Relaxed surfaces of AsS (Pbcn)

Miller indices refer to the conventional cell with roughly a = 7.6 Å, b = 10.6 Å, c = 18.5 Å. A slab's termination, or an adsorbate's site, needn't be the most stable one. Unless it was free, the lattice is the bulk crystal's, which may come from another functional.

A (010) slab (32 As and 32 S atoms), relaxed in r2SCAN+D4:
64
Lattice="7.4755 0 0 0 18.5738 0 0 0 22.0276" pbc="T T F"
As 6.567 3.762 6.898
As 0.909 5.525 6.898
As 2.781 3.835 7.051
As 4.695 5.451 7.051
S 1.002 0.917 7.19
S 6.473 8.37 7.19
S 4.58 0.744 7.261
S 2.896 8.543 7.261
As 4.768 9.935 7.327
As 2.707 17.925 7.327
As 0.974 11.062 7.544
As 6.501 16.799 7.544
S 2.714 12.546 7.622
S 4.761 15.315 7.622
S 6.606 12.373 7.811
S 0.87 15.487 7.811
S 6.608 3.066 9.034
S 0.868 6.221 9.034
S 2.719 3.232 9.209
S 4.756 6.055 9.209
As 0.973 1.723 9.292
As 6.502 7.564 9.292
As 4.749 0.621 9.495
As 2.726 8.666 9.495
S 4.587 10.086 9.555
S 1.012 10.226 9.64
S 6.463 17.634 9.64
S 2.888 17.774 9.555
As 2.782 13.124 9.792
As 4.693 14.736 9.792
As 6.565 13.048 9.962
As 0.911 14.813 9.962
As 4.649 3.761 12.066
As 2.827 5.526 12.066
As 0.956 3.837 12.236
As 6.52 5.449 12.236
S 2.725 0.939 12.387
S 4.75 8.347 12.387
S 6.626 0.799 12.473
S 0.849 8.487 12.473
As 6.464 9.908 12.532
As 1.012 17.953 12.532
As 2.765 11.01 12.736
As 4.711 16.851 12.736
S 1.018 12.519 12.819
S 6.457 15.342 12.819
S 4.605 12.353 12.994
S 2.87 15.507 12.994
S 4.607 3.086 14.217
S 2.868 6.201 14.217
S 1.023 3.259 14.406
S 6.452 6.028 14.406
As 2.763 1.775 14.484
As 4.712 7.512 14.484
As 6.445 0.649 14.701
As 1.03 8.638 14.701
S 6.634 10.031 14.767
S 2.736 10.204 14.838
S 4.74 17.657 14.838
S 0.842 17.83 14.767
As 0.957 13.122 14.976
As 6.519 14.738 14.976
As 4.646 13.049 15.13
As 2.829 14.812 15.13

A (021) slab (96 As and 96 S atoms), relaxed in r2SCAN+D4 with the first 100 atoms held:
192
Lattice="7.4755 0 0 0 38.5711 0 0 0 30.603" pbc="T T F"
S 2.871 10.35 11.341
S 0.867 29.636 11.341
As 1.023 3.304 11.461
S 6.461 10.242 11.541
As 2.715 22.59 11.461
S 4.752 29.528 11.541
As 4.71 2.263 11.939
As 6.503 21.548 11.939
S 4.605 7.342 12.181
S 6.608 26.627 12.181
S 1.014 7.539 12.297
S 2.723 26.824 12.297
S 6.461 0.845 12.419
S 4.752 20.13 12.419
S 2.871 1.041 12.535
S 0.867 20.327 12.535
As 2.765 6.12 12.777
As 0.972 25.406 12.777
S 2.723 17.427 13.175
S 1.014 36.712 13.175
As 6.453 5.079 13.256
As 4.76 24.365 13.256
S 6.608 17.319 13.376
S 4.605 36.604 13.376
As 0.972 15.965 13.5
As 2.765 35.251 13.5
As 4.76 14.827 13.63
As 6.453 34.112 13.63
S 0.841 3.735 13.664
S 2.897 23.02 13.664
S 4.741 3.593 13.768
S 6.472 22.878 13.768
S 6.472 13.29 13.963
S 2.897 13.465 13.978
S 4.741 32.575 13.963
S 0.841 32.751 13.978
As 0.907 10.516 14.446
As 2.83 29.802 14.446
As 4.697 10.477 14.613
As 6.516 29.762 14.613
As 6.516 0.85 14.671
As 4.697 20.136 14.671
As 2.83 0.971 14.793
As 0.907 20.256 14.793
As 6.568 8.81 14.923
As 4.645 28.095 14.923
As 2.778 8.93 15.045
As 0.96 28.216 15.045
As 2.778 18.589 15.103
As 0.96 37.875 15.103
As 6.568 18.55 15.27
As 4.645 37.835 15.27
S 4.578 15.601 15.738
S 6.635 34.886 15.738
S 1.003 15.776 15.753
S 2.734 35.062 15.753
S 1.003 6.188 15.948
S 2.734 25.473 15.948
S 4.578 6.046 16.052
As 2.715 14.239 16.086
S 6.635 25.331 16.052
As 1.023 33.525 16.086
As 6.503 13.101 16.216
As 4.71 32.386 16.216
S 0.867 11.748 16.34
S 2.871 31.033 16.34
As 2.715 4.701 16.46
S 4.752 11.639 16.541
As 1.023 23.987 16.46
S 6.461 30.925 16.541
As 6.503 3.66 16.939
As 4.71 22.946 16.939
S 6.608 8.739 17.181
S 4.605 28.025 17.181
S 2.723 8.936 17.296
S 1.014 28.221 17.296
S 4.752 2.242 17.419
S 6.461 21.528 17.419
S 0.867 2.439 17.534
S 2.871 21.724 17.534
As 0.972 7.518 17.777
As 2.765 26.803 17.777
S 1.014 18.824 18.174
S 2.723 38.109 18.174
As 4.76 6.477 18.255
As 6.453 25.762 18.255
S 4.605 18.716 18.375
S 6.608 38.001 18.375
As 2.765 17.362 18.499
As 0.972 36.648 18.499
As 6.453 16.224 18.63
As 4.76 35.509 18.63
S 2.897 5.132 18.664
S 0.841 24.418 18.664
S 6.472 4.99 18.768
S 4.741 24.275 18.768
S 4.741 14.687 18.962
S 0.841 14.862 18.977
S 6.472 33.973 18.962
S 2.897 34.148 18.977
As 6.614 1.028 7.117
As 4.599 20.313 7.117
S 2.855 18.848 7.387
S 6.466 18.95 7.425
S 0.883 38.133 7.387
S 4.747 38.235 7.425
S 1 16.076 8.172
S 2.737 35.361 8.172
S 4.615 16.012 8.433
S 6.598 35.298 8.433
As 2.775 14.677 8.52
As 0.963 33.963 8.52
As 6.437 13.487 8.665
As 4.776 32.773 8.665
S 4.738 11.926 8.968
S 0.832 12.132 8.974
S 6.475 31.212 8.968
S 2.905 31.417 8.974
S 6.773 1.962 9.084
S 4.441 21.248 9.084
As 2.829 9.116 9.464
As 0.909 28.402 9.464
As 6.52 9.087 9.624
As 6.521 18.856 9.637
As 2.848 19.019 9.61
As 4.693 28.372 9.624
As 4.693 38.142 9.637
As 0.889 38.304 9.61
As 4.649 7.418 9.935
As 6.565 26.704 9.935
As 0.943 17.309 10.042
As 2.795 36.594 10.042
As 0.955 7.527 10.055
As 2.783 26.813 10.055
As 4.619 17.318 10.274
As 6.594 36.604 10.274
S 6.631 14.26 10.76
S 2.729 14.438 10.771
S 4.582 33.546 10.76
S 1.009 33.723 10.771
S 2.739 4.795 10.955
S 0.999 24.08 10.955
S 6.615 4.616 11.067
As 1.03 12.897 11.073
S 4.598 23.901 11.067
As 2.708 32.183 11.073
As 4.71 11.716 11.202
As 6.503 31.001 11.202
As 2.839 11.908 19.426
As 0.899 31.194 19.426
As 6.541 11.872 19.613
As 4.672 31.158 19.613
As 4.693 2.252 19.661
As 6.521 21.537 19.661
As 0.909 2.354 19.78
As 2.829 21.64 19.78
As 4.656 10.201 19.86
As 6.557 29.486 19.86
As 2.783 0.694 20.097
As 0.976 10.307 20.058
As 0.954 19.979 20.097
As 2.762 29.593 20.058
As 6.564 0.664 20.256
As 4.649 19.95 20.256
S 6.626 16.984 20.741
S 4.587 36.269 20.741
S 2.74 17.168 20.752
S 0.998 36.453 20.752
S 2.793 7.505 21.016
S 6.643 7.481 20.997
S 0.944 26.791 21.016
S 4.57 26.766 20.997
As 1.03 15.651 21.069
As 2.708 34.937 21.069
As 4.724 14.476 21.204
As 6.489 33.762 21.204
S 2.886 13.13 21.32
S 0.852 32.416 21.32
As 0.994 6.149 21.442
As 2.744 25.434 21.442
S 6.46 13.011 21.546
S 4.753 32.297 21.546
S 4.644 10.115 22.132
S 6.569 29.401 22.132
S 1.078 10.341 22.312
S 2.66 29.626 22.312
As 2.827 8.924 22.773
As 0.91 28.209 22.773
As 6.518 8.009 23.143
As 4.695 27.295 23.143
S 0.725 6.541 23.647
S 3.013 25.826 23.647
